Relaxed structures from a DFT study of Sc on Mo's site in free-standing monolayer 2H-MoTe2

They can include metastable forms and reference structures, such as a clean host or a free molecule. Learned potentials proposed many of the starting structures, and made any amorphous part.

A slab (Mo35ScTe72, charge +2, net moment 1 μB), relaxed in HSE06:
108
Lattice="21.0747 0 0 -10.5374 18.2512 0 0 0 20" pbc="T T F"
Te -1.766 5.159 8.137
Te 5.186 17.202 8.14
Te 3.505 2.019 8.23
Te 7.031 2.028 8.209
Te 10.539 2.033 8.193
Te 14.054 2.021 8.206
Te 0 2.193 8.199
Te 1.767 5.148 8.168
Te 5.271 5.076 8.211
Te 8.784 5.069 8.206
Te 12.298 5.068 8.219
Te 15.815 5.07 8.204
Te -3.523 8.124 8.215
Te 0.004 8.135 8.216
Te 3.521 8.129 8.199
Te 7.029 8.11 8.201
Te 10.539 8.111 8.206
Te 14.046 8.109 8.193
Te -5.26 11.144 8.201
Te 5.257 11.139 8.201
Te 8.774 11.148 8.214
Te 12.295 11.149 8.209
Te -1.753 11.159 8.195
Te 1.748 11.16 8.2
Te 6.962 14.148 8.173
Te -6.978 14.151 8.175
Te -3.5 14.188 8.214
Te -0.002 14.192 8.197
Te 3.495 14.182 8.221
Te 10.536 14.204 8.234
Te -8.659 17.164 8.169
Te -5.208 17.216 8.177
Te -1.743 17.235 8.202
Te 1.741 17.241 8.218
Te 8.637 17.154 8.201
Te 17.6 2.006 8.264
Mo 10.524 0.024 9.997
Mo 5.273 3.045 9.997
Mo 8.794 3.036 9.997
Mo 12.295 3.019 9.997
Mo 15.793 3.051 9.998
Mo 1.803 3.2 9.998
Mo -1.763 3.26 10
Mo -3.491 6.076 9.996
Mo -0.019 6.086 9.996
Mo 3.509 6.111 9.996
Mo 7.031 6.091 9.997
Mo 10.531 6.088 9.997
Mo 14.071 6.094 9.996
Mo -1.759 9.147 9.996
Mo 1.774 9.144 9.997
Mo 5.275 9.122 9.998
Mo 8.777 9.115 9.998
Mo 12.304 9.118 9.997
Mo 15.781 9.125 9.995
Mo 3.505 12.144 9.999
Mo -7.007 12.152 9.997
Mo -3.502 12.153 9.996
Mo -0.006 12.172 9.997
Mo 6.996 12.159 10.001
Mo 10.537 12.158 10
Mo -8.68 15.118 10
Mo 8.665 15.091 10.003
Mo -5.266 15.205 9.997
Mo -1.739 15.208 9.997
Mo 1.736 15.203 9.999
Mo 5.258 15.228 10.002
Sc -10.521 18.242 10.003
Mo -6.9 18.207 10
Mo -3.491 18.243 9.997
Mo 3.53 18.238 10
Mo 6.83 18.151 10.003
Te 17.6 2.009 11.737
Te 3.504 2.02 11.767
Te 7.031 2.028 11.785
Te 10.539 2.034 11.801
Te 14.053 2.023 11.791
Te 0.002 2.196 11.8
Te 1.768 5.15 11.825
Te 5.271 5.076 11.783
Te 8.784 5.069 11.788
Te 12.299 5.068 11.774
Te 15.814 5.072 11.79
Te -3.523 8.125 11.776
Te 0.003 8.136 11.776
Te 3.52 8.129 11.795
Te 7.028 8.108 11.795
Te 10.54 8.11 11.789
Te 14.047 8.109 11.799
Te -5.259 11.143 11.791
Te 5.256 11.137 11.798
Te 8.774 11.147 11.785
Te 12.298 11.147 11.787
Te -1.754 11.158 11.797
Te 1.746 11.158 11.795
Te -6.975 14.149 11.822
Te 6.96 14.146 11.83
Te -3.499 14.187 11.779
Te -0.004 14.191 11.798
Te 3.493 14.181 11.779
Te 10.539 14.204 11.768
Te -8.657 17.163 11.832
Te -5.206 17.215 11.82
Te -1.743 17.235 11.792
Te 1.739 17.241 11.779
Te 8.637 17.154 11.802
Te -1.767 5.164 11.858
Te 5.182 17.202 11.863

A slab (Mo35ScTe72, charge -1, net moment 2 μB), relaxed in r2SCAN+rVV10:
108
Lattice="21.2375 0 0 -10.6187 18.3922 0 0 0 20" pbc="T T F"
Te 7.087 2.045 8.213
Te 10.622 2.045 8.208
Te 14.165 2.038 8.206
Te 3.55 2.051 8.195
Te 0.007 2.162 8.163
Te 1.786 5.143 8.214
Te 5.315 5.117 8.213
Te 8.855 5.113 8.204
Te 12.395 5.109 8.212
Te 15.937 5.11 8.207
Te -1.774 5.178 8.169
Te -3.538 8.189 8.208
Te 0.007 8.194 8.208
Te 3.542 8.19 8.195
Te 7.082 8.178 8.208
Te 10.622 8.181 8.212
Te 14.161 8.176 8.202
Te -5.296 11.235 8.208
Te -1.764 11.244 8.198
Te 1.764 11.241 8.203
Te 5.297 11.228 8.206
Te 8.847 11.249 8.206
Te 12.393 11.247 8.207
Te -7.023 14.268 8.167
Te -3.521 14.302 8.208
Te -0.002 14.3 8.203
Te 3.516 14.292 8.209
Te 7.014 14.259 8.167
Te -8.744 17.319 8.162
Te 5.238 17.338 8.168
Te 8.731 17.302 8.181
Te -5.274 17.368 8.213
Te -1.757 17.366 8.194
Te 1.753 17.366 8.205
Te 17.736 2.029 8.255
Te 10.624 14.347 8.256
Sc 0.019 0.01 10.001
Mo 3.607 0.033 10
Mo 1.83 3.109 10
Mo 5.311 3.067 10.001
Mo 8.859 3.075 10.001
Mo 12.396 3.058 10
Mo 15.925 3.07 10
Mo -1.741 3.209 10
Mo -3.533 6.148 10
Mo 7.092 6.136 10.001
Mo 10.621 6.132 10
Mo 14.168 6.138 10
Mo -0.016 6.157 10.001
Mo 3.552 6.175 10.001
Mo -1.765 9.215 10.001
Mo 1.78 9.207 10.001
Mo 5.304 9.193 10.001
Mo 8.846 9.207 10.001
Mo 12.4 9.201 10
Mo 15.926 9.195 10
Mo -7.062 12.26 10
Mo -3.522 12.257 10
Mo -0.003 12.261 10.001
Mo 3.527 12.252 10.002
Mo 7.057 12.253 10.001
Mo 10.621 12.256 10
Mo 8.707 15.245 10
Mo -8.71 15.28 9.999
Mo -5.297 15.301 10
Mo -1.756 15.331 10.001
Mo 1.754 15.322 10.001
Mo 5.284 15.312 10.001
Mo 6.939 18.313 10
Mo -3.497 18.381 10
Mo -0.006 18.389 10.001
Mo 3.52 18.378 10
Te 17.737 2.029 11.745
Te 10.625 14.347 11.744
Te 7.087 2.045 11.788
Te 10.622 2.045 11.793
Te 14.165 2.038 11.794
Te 3.55 2.051 11.805
Te 0.007 2.163 11.837
Te 1.785 5.143 11.788
Te 5.315 5.117 11.789
Te 8.856 5.113 11.798
Te 12.396 5.109 11.788
Te 15.937 5.109 11.793
Te -1.774 5.177 11.831
Te -3.538 8.189 11.793
Te 0.006 8.194 11.794
Te 3.542 8.189 11.808
Te 7.083 8.177 11.794
Te 10.622 8.181 11.788
Te 14.161 8.176 11.798
Te -5.297 11.235 11.793
Te -1.764 11.244 11.804
Te 1.764 11.241 11.799
Te 5.297 11.228 11.797
Te 8.848 11.249 11.795
Te 12.393 11.247 11.793
Te -7.023 14.268 11.832
Te -3.521 14.302 11.793
Te -0.003 14.3 11.799
Te 3.516 14.292 11.794
Te 7.015 14.259 11.834
Te -8.743 17.318 11.838
Te 5.238 17.338 11.833
Te 8.731 17.301 11.819
Te -5.274 17.368 11.787
Te -1.757 17.366 11.807
Te 1.753 17.366 11.796

A slab (Mo35ScTe72, charge -1), relaxed in r2SCAN+rVV10:
108
Lattice="21.2375 0 0 -10.6187 18.3922 0 0 0 20" pbc="T T F"
Te -8.798 17.341 8.121
Te 3.558 2.048 8.197
Te 7.096 2.042 8.214
Te 10.629 2.04 8.21
Te 14.179 2.032 8.207
Te 0.021 2.162 8.164
Te 1.785 5.147 8.216
Te 5.317 5.113 8.22
Te 8.859 5.108 8.212
Te 12.404 5.101 8.222
Te 15.95 5.098 8.207
Te -1.765 5.182 8.158
Te -3.536 8.187 8.22
Te 0.008 8.198 8.213
Te 3.544 8.191 8.203
Te 7.082 8.174 8.222
Te 10.625 8.168 8.213
Te 14.167 8.168 8.21
Te -5.301 11.239 8.206
Te -1.769 11.249 8.208
Te 1.765 11.244 8.217
Te 5.298 11.229 8.204
Te 8.85 11.233 8.222
Te 12.398 11.227 8.216
Te -7.082 14.294 8.218
Te -3.54 14.306 8.216
Te -0.007 14.301 8.208
Te 3.524 14.287 8.214
Te 7.055 14.274 8.218
Te 10.624 14.287 8.198
Te 5.249 17.33 8.16
Te 8.758 17.295 8.165
Te -5.301 17.379 8.217
Te -1.764 17.364 8.205
Te 1.761 17.362 8.22
Te 17.768 2.003 8.278
Mo 3.555 0.026 10.002
Mo 10.612 -0.001 10.006
Mo 12.406 3.044 10.004
Mo 1.853 3.11 10.002
Mo 5.322 3.058 10.005
Mo 8.867 3.068 10.007
Mo 15.935 3.062 10.001
Mo -1.701 3.229 9.999
Mo -3.52 6.13 10.003
Mo 7.092 6.128 10.009
Mo 10.626 6.127 10.008
Mo 14.186 6.128 10.005
Mo -0.023 6.158 10.004
Mo 3.552 6.173 10.007
Mo -5.311 9.203 10.006
Mo -1.761 9.218 10.007
Mo 1.78 9.204 10.01
Mo 5.301 9.201 10.011
Mo 8.859 9.188 10.01
Mo 12.396 9.18 10.008
Mo -7.061 12.242 10.007
Mo 7.05 12.23 10.009
Mo -3.535 12.258 10.008
Mo -0.008 12.267 10.01
Mo 3.538 12.25 10.01
Mo 10.632 12.256 10.007
Mo 8.854 15.234 10.003
Mo -5.307 15.326 10.005
Mo -1.764 15.326 10.007
Mo 1.757 15.309 10.008
Mo 5.274 15.333 10.006
Mo 12.374 15.301 10.003
Mo 6.973 18.252 10
Sc -10.584 18.374 9.998
Mo -3.513 18.387 10.005
Mo 3.55 18.376 10.003
Te 17.769 2.004 11.721
Te 3.555 2.047 11.808
Te 7.094 2.041 11.797
Te 10.63 2.04 11.802
Te 14.182 2.032 11.798
Te 0.019 2.16 11.834
Te 1.783 5.143 11.793
Te 5.315 5.11 11.794
Te 8.86 5.107 11.804
Te 12.406 5.099 11.789
Te 15.951 5.095 11.798
Te -1.766 5.179 11.846
Te -3.536 8.184 11.791
Te 0.006 8.194 11.801
Te 3.543 8.188 11.816
Te 7.082 8.173 11.799
Te 10.627 8.167 11.805
Te 14.168 8.167 11.802
Te -5.301 11.239 11.808
Te -1.771 11.248 11.809
Te 1.764 11.243 11.803
Te 5.299 11.23 11.816
Te 8.851 11.235 11.796
Te 12.399 11.228 11.798
Te -7.083 14.297 11.792
Te -3.542 14.307 11.798
Te -0.007 14.303 11.809
Te 3.525 14.291 11.803
Te 7.057 14.278 11.794
Te 10.624 14.291 11.81
Te 5.251 17.334 11.846
Te 8.76 17.298 11.835
Te -5.303 17.38 11.791
Te -1.765 17.365 11.808
Te 1.763 17.364 11.791
Te -8.8 17.343 11.879

A slab (Mo35ScTe72, charge -1, net moment 4 μB), relaxed in r2SCAN+rVV10:
108
Lattice="21.2375 0 0 -10.6187 18.3922 0 0 0 20" pbc="T T F"
Te 7.076 2.037 8.207
Te 10.619 2.047 8.201
Te 14.163 2.037 8.205
Te -0.001 2.186 8.178
Te 5.302 5.11 8.207
Te 8.846 5.108 8.211
Te 12.394 5.107 8.212
Te 15.938 5.109 8.206
Te -1.774 5.203 8.155
Te 1.775 5.201 8.159
Te -3.544 8.192 8.204
Te 0 8.21 8.207
Te 3.544 8.191 8.205
Te 7.082 8.173 8.201
Te 10.62 8.18 8.212
Te 14.157 8.174 8.201
Te -5.297 11.228 8.205
Te -1.764 11.244 8.196
Te 1.761 11.243 8.196
Te 5.296 11.227 8.205
Te 8.845 11.247 8.206
Te 12.393 11.248 8.206
Te -7 14.255 8.155
Te -3.51 14.288 8.207
Te -0.001 14.296 8.196
Te 3.507 14.286 8.206
Te 6.999 14.254 8.156
Te -8.727 17.299 8.177
Te -5.228 17.33 8.158
Te 5.226 17.327 8.156
Te 8.731 17.302 8.178
Te -1.753 17.366 8.204
Te 1.752 17.366 8.205
Te 3.501 2.022 8.272
Te 17.739 2.019 8.274
Te 10.618 14.352 8.275
Sc 0.004 0.003 10.003
Mo 10.617 0.008 9.999
Mo 5.325 3.075 10.001
Mo 8.851 3.056 10
Mo 12.388 3.054 9.999
Mo 15.912 3.075 9.999
Mo -1.75 3.265 10.001
Mo 1.752 3.257 10.001
Mo 7.072 6.137 10
Mo 10.62 6.132 9.999
Mo 14.169 6.138 9.999
Mo -3.531 6.155 9.999
Mo 0 6.173 10
Mo 3.533 6.155 10
Mo -1.774 9.219 9.999
Mo 1.774 9.219 10
Mo 5.315 9.191 10
Mo 8.839 9.202 9.999
Mo 12.4 9.202 9.999
Mo 15.923 9.194 9.999
Mo -3.522 12.248 9.999
Mo 3.521 12.247 9.999
Mo 10.618 12.243 10
Mo -7.054 12.257 10
Mo -0.001 12.261 9.999
Mo 7.055 12.255 9.999
Mo -8.667 15.245 10.001
Mo 8.667 15.247 10
Mo -5.273 15.307 10
Mo -1.749 15.319 9.999
Mo 1.747 15.318 9.999
Mo 5.27 15.304 9.999
Mo -6.922 18.281 10.001
Mo 6.919 18.275 10
Mo -3.522 18.375 10
Mo 3.522 18.374 9.999
Te 3.501 2.022 11.73
Te 17.738 2.019 11.725
Te 10.617 14.353 11.726
Te 7.077 2.037 11.793
Te 10.619 2.046 11.798
Te 14.162 2.036 11.793
Te -0.002 2.188 11.826
Te 5.303 5.111 11.794
Te 8.847 5.108 11.788
Te 12.394 5.107 11.786
Te 15.937 5.11 11.792
Te -1.774 5.205 11.845
Te 1.775 5.202 11.842
Te -3.544 8.192 11.794
Te 0 8.21 11.793
Te 3.544 8.192 11.795
Te 7.082 8.173 11.798
Te 10.62 8.18 11.786
Te 14.157 8.174 11.797
Te -5.297 11.228 11.794
Te -1.764 11.244 11.803
Te 1.761 11.244 11.803
Te 5.296 11.227 11.793
Te 8.844 11.247 11.793
Te 12.394 11.248 11.793
Te -6.999 14.254 11.845
Te -3.509 14.288 11.792
Te -0.001 14.297 11.802
Te 3.507 14.287 11.792
Te 6.999 14.254 11.843
Te -8.726 17.297 11.826
Te -5.226 17.329 11.843
Te 5.224 17.327 11.843
Te 8.729 17.301 11.823
Te -1.753 17.366 11.794
Te 1.752 17.366 11.793

A slab (Mo35ScTe72, charge -1, net moment 2 μB), relaxed in HSE06:
108
Lattice="21.0747 0 0 -10.5374 18.2512 0 0 0 20" pbc="T T F"
Te 3.525 2.035 8.201
Te 7.034 2.029 8.22
Te 10.539 2.029 8.215
Te 14.054 2.021 8.212
Te 0.005 2.151 8.169
Te -1.763 5.141 8.171
Te 1.769 5.102 8.221
Te 5.273 5.078 8.22
Te 8.786 5.074 8.209
Te 12.298 5.069 8.22
Te 15.812 5.071 8.214
Te -3.513 8.125 8.215
Te 0.004 8.13 8.215
Te 3.512 8.125 8.199
Te 7.026 8.114 8.215
Te 10.538 8.118 8.22
Te 14.05 8.113 8.208
Te -5.257 11.147 8.215
Te 5.252 11.139 8.212
Te -1.752 11.156 8.203
Te 1.747 11.152 8.209
Te 8.776 11.163 8.212
Te 12.297 11.16 8.214
Te 6.951 14.145 8.168
Te -6.964 14.154 8.168
Te -3.494 14.19 8.215
Te -0.005 14.189 8.209
Te 3.484 14.18 8.214
Te -8.668 17.18 8.167
Te -5.232 17.233 8.221
Te -1.744 17.232 8.199
Te 1.735 17.231 8.212
Te 5.19 17.201 8.171
Te 8.651 17.163 8.187
Te 17.599 2.014 8.268
Te 10.544 14.238 8.271
Sc 0.016 0.003 10
Mo 3.584 0.037 10
Mo 5.27 3.043 10
Mo 12.3 3.033 10
Mo 15.795 3.048 10
Mo 1.822 3.083 10
Mo 8.791 3.053 10
Mo -1.728 3.196 10
Mo -3.506 6.1 10
Mo -0.022 6.109 10
Mo 3.523 6.128 10
Mo 7.038 6.088 10
Mo 10.537 6.085 10
Mo 14.058 6.093 10
Mo -1.754 9.144 10
Mo 1.765 9.134 10
Mo 5.259 9.12 10
Mo 8.775 9.137 10
Mo 12.305 9.13 10
Mo 15.801 9.122 10
Mo -7.007 12.167 10
Mo -3.495 12.161 10
Mo -0.007 12.164 10
Mo 3.496 12.156 10
Mo 6.998 12.157 10
Mo 10.537 12.156 10
Mo 8.622 15.119 10
Mo -8.625 15.156 10
Mo -5.257 15.178 10
Mo -1.744 15.213 10
Mo 1.738 15.202 10
Mo 5.237 15.19 10
Mo -3.468 18.239 10
Mo -0.009 18.247 10
Mo 3.489 18.235 10
Mo 6.87 18.166 10
Te 17.599 2.014 11.732
Te 10.543 14.238 11.729
Te 3.524 2.035 11.799
Te 7.034 2.029 11.78
Te 10.539 2.029 11.785
Te 14.054 2.02 11.787
Te 0.005 2.151 11.831
Te -1.763 5.141 11.829
Te 1.769 5.102 11.778
Te 5.273 5.078 11.78
Te 8.786 5.074 11.791
Te 12.298 5.069 11.78
Te 15.812 5.071 11.786
Te -3.513 8.125 11.785
Te 0.004 8.13 11.785
Te 3.512 8.125 11.801
Te 7.026 8.114 11.785
Te 10.538 8.118 11.78
Te 14.05 8.113 11.792
Te -5.257 11.147 11.784
Te 5.252 11.139 11.788
Te -1.752 11.156 11.796
Te 1.747 11.152 11.791
Te 8.775 11.163 11.787
Te 12.297 11.16 11.786
Te 6.951 14.145 11.831
Te -6.964 14.154 11.832
Te -3.494 14.19 11.785
Te -0.005 14.189 11.791
Te 3.484 14.18 11.786
Te -8.668 17.18 11.833
Te -5.232 17.233 11.779
Te -1.744 17.232 11.801
Te 1.735 17.231 11.788
Te 5.19 17.201 11.829
Te 8.651 17.162 11.813

A slab (Mo35ScTe72, charge -1), relaxed in HSE06:
108
Lattice="21.0747 0 0 -10.5374 18.2512 0 0 0 20" pbc="T T F"
Te -8.727 17.206 8.11
Te 3.531 2.033 8.203
Te 7.039 2.03 8.218
Te 10.544 2.026 8.212
Te 14.068 2.017 8.211
Te 0.024 2.158 8.183
Te -1.756 5.149 8.161
Te 1.77 5.115 8.221
Te 5.273 5.077 8.221
Te 8.789 5.071 8.212
Te 12.307 5.062 8.226
Te 15.825 5.059 8.211
Te -3.514 8.126 8.224
Te 0.003 8.139 8.214
Te 3.514 8.131 8.201
Te 7.025 8.112 8.221
Te 10.541 8.105 8.212
Te 14.055 8.107 8.212
Te 5.252 11.143 8.201
Te 8.777 11.147 8.221
Te 12.299 11.141 8.218
Te -5.266 11.156 8.207
Te -1.762 11.166 8.208
Te 1.746 11.16 8.217
Te -7.034 14.188 8.22
Te -3.521 14.2 8.218
Te -0.014 14.194 8.208
Te 3.49 14.179 8.214
Te 6.993 14.161 8.222
Te 10.542 14.176 8.203
Te -5.266 17.249 8.22
Te -1.757 17.234 8.207
Te 1.743 17.231 8.224
Te 5.199 17.198 8.162
Te 8.68 17.151 8.183
Te 17.632 1.988 8.292
Mo 3.532 0.034 10.001
Mo 10.525 0.002 10.001
Mo 5.279 3.04 10.001
Mo 8.798 3.048 10.001
Mo 12.308 3.019 10.001
Mo 15.807 3.042 10.001
Mo 1.844 3.094 10.001
Mo -1.684 3.218 10.001
Mo -3.497 6.085 10.001
Mo -0.029 6.118 10.001
Mo 3.524 6.133 10.001
Mo 7.036 6.081 10.001
Mo 10.541 6.081 10.001
Mo 14.077 6.083 10.001
Mo 1.763 9.135 10.002
Mo 5.256 9.133 10.002
Mo 8.789 9.118 10.002
Mo 12.297 9.108 10.001
Mo 15.798 9.135 10.001
Mo -1.751 9.151 10.001
Mo 6.988 12.133 10.002
Mo -7.012 12.15 10.001
Mo -3.514 12.166 10.001
Mo -0.014 12.176 10.001
Mo 3.508 12.157 10.002
Mo 10.544 12.16 10.001
Mo 8.78 15.108 10.001
Mo -5.275 15.213 10.001
Mo -1.755 15.212 10.001
Mo 1.737 15.192 10.001
Mo 5.224 15.218 10.001
Mo 12.274 15.176 10
Mo 6.908 18.1 10.001
Sc -10.476 18.216 10
Mo -3.491 18.249 10.001
Mo 3.52 18.238 10.001
Te 17.632 1.988 11.71
Te 3.531 2.033 11.799
Te 7.039 2.03 11.784
Te 10.544 2.026 11.79
Te 14.069 2.017 11.79
Te 0.024 2.157 11.818
Te -1.757 5.149 11.841
Te 1.77 5.114 11.781
Te 5.272 5.076 11.782
Te 8.789 5.07 11.791
Te 12.307 5.062 11.776
Te 15.825 5.059 11.79
Te -3.514 8.126 11.778
Te 0.003 8.139 11.789
Te 3.514 8.131 11.802
Te 7.025 8.112 11.782
Te 10.541 8.105 11.791
Te 14.055 8.106 11.79
Te 5.253 11.143 11.802
Te 8.777 11.147 11.782
Te 12.299 11.141 11.784
Te -5.266 11.156 11.795
Te -1.762 11.166 11.795
Te 1.746 11.16 11.786
Te -7.034 14.188 11.781
Te -3.521 14.2 11.784
Te -0.014 14.195 11.795
Te 3.49 14.18 11.789
Te 6.993 14.162 11.781
Te 10.542 14.177 11.799
Te -5.267 17.249 11.781
Te -1.757 17.234 11.795
Te 1.743 17.231 11.778
Te 5.199 17.198 11.84
Te 8.681 17.152 11.818
Te -8.728 17.207 11.89

A slab (Mo35ScTe72, charge -1, net moment 4 μB), relaxed in HSE06:
108
Lattice="21.0747 0 0 -10.5374 18.2512 0 0 0 20" pbc="T T F"
Te 7.023 2.02 8.214
Te 10.538 2.03 8.208
Te 14.053 2.02 8.214
Te 0.001 2.181 8.185
Te 5.262 5.072 8.214
Te 8.778 5.067 8.22
Te 12.298 5.067 8.22
Te 15.815 5.071 8.214
Te -1.761 5.17 8.158
Te 1.762 5.17 8.159
Te -3.517 8.131 8.211
Te 3.517 8.131 8.212
Te 7.027 8.11 8.207
Te 10.538 8.116 8.22
Te 14.048 8.11 8.207
Te 0 8.151 8.212
Te -5.255 11.141 8.212
Te 5.255 11.14 8.212
Te -1.749 11.159 8.202
Te 1.749 11.159 8.202
Te 8.776 11.158 8.214
Te 12.3 11.159 8.214
Te -6.942 14.142 8.16
Te 6.941 14.14 8.159
Te -3.48 14.177 8.213
Te 0 14.187 8.203
Te 3.479 14.176 8.213
Te -8.653 17.162 8.186
Te -5.182 17.193 8.16
Te -1.738 17.232 8.212
Te 1.738 17.232 8.213
Te 5.18 17.191 8.16
Te 8.651 17.161 8.185
Te 3.475 2.006 8.286
Te 17.602 2.005 8.287
Te 10.538 14.238 8.287
Sc -0.004 0.004 10.004
Mo 10.537 0.007 10
Mo 8.784 3.03 10
Mo 12.292 3.029 10
Mo 5.29 3.054 10
Mo 15.786 3.054 10
Mo -1.737 3.253 10.001
Mo 1.74 3.251 10.001
Mo -3.504 6.111 9.999
Mo 0 6.133 9.999
Mo 3.505 6.111 9.999
Mo 7.017 6.092 10
Mo 10.538 6.083 10
Mo 14.06 6.091 9.999
Mo 5.275 9.122 9.999
Mo 8.77 9.129 10
Mo 12.306 9.129 10
Mo 15.8 9.122 9.999
Mo -1.759 9.151 9.998
Mo 1.76 9.15 9.999
Mo 10.538 12.141 10.001
Mo -6.998 12.161 10
Mo -3.493 12.153 9.999
Mo 0 12.168 9.999
Mo 3.493 12.153 9.999
Mo 6.998 12.16 10
Mo -8.592 15.12 10.002
Mo 8.591 15.119 10.001
Mo -5.228 15.186 10
Mo -1.734 15.2 9.999
Mo 1.734 15.2 9.999
Mo 5.227 15.185 10
Mo -6.855 18.132 10.002
Mo 6.854 18.129 10.001
Mo -3.494 18.231 10
Mo 3.494 18.231 10
Te 3.475 2.007 11.716
Te 17.602 2.005 11.715
Te 10.537 14.238 11.716
Te 7.024 2.02 11.786
Te 10.538 2.03 11.792
Te 14.052 2.02 11.786
Te 0.001 2.185 11.819
Te 5.261 5.073 11.786
Te 8.778 5.067 11.78
Te 12.298 5.067 11.779
Te 15.815 5.072 11.786
Te -1.761 5.172 11.841
Te 1.762 5.172 11.84
Te -3.517 8.132 11.786
Te 3.517 8.131 11.786
Te 7.027 8.11 11.792
Te 10.538 8.116 11.779
Te 14.049 8.11 11.791
Te 0 8.152 11.785
Te -5.254 11.14 11.786
Te 5.254 11.14 11.787
Te -1.748 11.159 11.796
Te 1.748 11.158 11.795
Te 8.775 11.158 11.787
Te 12.3 11.158 11.786
Te -6.941 14.141 11.842
Te 6.94 14.139 11.841
Te -3.479 14.176 11.786
Te 0 14.187 11.796
Te 3.479 14.176 11.786
Te -8.651 17.161 11.819
Te -5.18 17.192 11.841
Te -1.738 17.232 11.787
Te 1.738 17.232 11.787
Te 5.179 17.191 11.841
Te 8.649 17.158 11.82

A slab (Mo35ScTe72, charge -1), relaxed in HSE06:
108
Lattice="21.0747 0 0 -10.5374 18.2512 0 0 0 20" pbc="T T F"
Te 3.519 2.032 8.205
Te 7.031 2.027 8.22
Te 10.538 2.028 8.215
Te 14.054 2.02 8.214
Te 0.001 2.156 8.172
Te -1.764 5.145 8.17
Te 1.768 5.107 8.22
Te 5.271 5.076 8.22
Te 8.785 5.072 8.21
Te 12.298 5.068 8.22
Te 15.812 5.072 8.214
Te -3.512 8.127 8.215
Te 0.004 8.133 8.214
Te 3.513 8.126 8.2
Te 7.026 8.112 8.214
Te 10.538 8.116 8.22
Te 14.05 8.112 8.209
Te -5.255 11.146 8.215
Te 5.255 11.14 8.211
Te -1.75 11.157 8.204
Te 1.749 11.154 8.209
Te 8.776 11.161 8.214
Te 12.298 11.157 8.214
Te 6.955 14.147 8.166
Te -6.964 14.152 8.17
Te -3.492 14.189 8.214
Te -0.003 14.189 8.209
Te 3.489 14.182 8.218
Te -8.67 17.175 8.172
Te -5.231 17.229 8.22
Te -1.743 17.231 8.2
Te 1.737 17.232 8.211
Te 5.192 17.201 8.166
Te 8.654 17.164 8.18
Te 17.599 2.015 8.268
Te 10.544 14.234 8.268
Sc 0.002 0.001 10
Mo 3.584 0.026 10
Mo 5.269 3.042 10
Mo 12.298 3.032 10
Mo 15.796 3.05 10
Mo 1.814 3.092 10
Mo 8.789 3.05 10
Mo -1.732 3.202 10
Mo -3.507 6.103 10
Mo -0.022 6.113 10
Mo 3.522 6.128 10
Mo 7.036 6.087 10
Mo 10.537 6.084 10
Mo 14.057 6.091 10
Mo -1.753 9.145 10
Mo 1.765 9.137 10
Mo 5.262 9.121 10
Mo 8.775 9.135 10
Mo 12.304 9.128 10
Mo 15.802 9.124 10
Mo -7.006 12.163 10
Mo -3.494 12.161 10
Mo -0.003 12.166 10
Mo 3.5 12.155 10
Mo 6.999 12.159 10
Mo 10.539 12.155 10
Mo 8.627 15.111 10
Mo -8.631 15.151 10
Mo -5.255 15.176 10
Mo -1.742 15.212 10
Mo 1.739 15.205 10
Mo 5.247 15.197 10
Mo -3.47 18.237 10
Mo -0.007 18.248 10
Mo 3.492 18.233 10
Mo 6.862 18.167 10
Te 17.599 2.015 11.732
Te 10.544 14.234 11.732
Te 3.519 2.032 11.794
Te 7.031 2.027 11.78
Te 10.538 2.028 11.786
Te 14.054 2.02 11.786
Te 0.001 2.156 11.828
Te -1.764 5.145 11.83
Te 1.768 5.107 11.78
Te 5.271 5.076 11.78
Te 8.785 5.072 11.79
Te 12.298 5.068 11.781
Te 15.812 5.072 11.786
Te -3.512 8.127 11.786
Te 0.004 8.133 11.786
Te 3.513 8.126 11.8
Te 7.026 8.112 11.786
Te 10.538 8.116 11.78
Te 14.05 8.112 11.791
Te -5.255 11.146 11.786
Te 5.255 11.14 11.789
Te -1.751 11.157 11.796
Te 1.75 11.154 11.791
Te 8.777 11.161 11.786
Te 12.298 11.158 11.786
Te 6.955 14.147 11.834
Te -6.964 14.152 11.83
Te -3.492 14.189 11.786
Te -0.003 14.189 11.791
Te 3.489 14.182 11.783
Te -8.67 17.175 11.828
Te -5.231 17.229 11.78
Te -1.743 17.231 11.8
Te 1.737 17.232 11.789
Te 5.192 17.201 11.834
Te 8.654 17.164 11.82
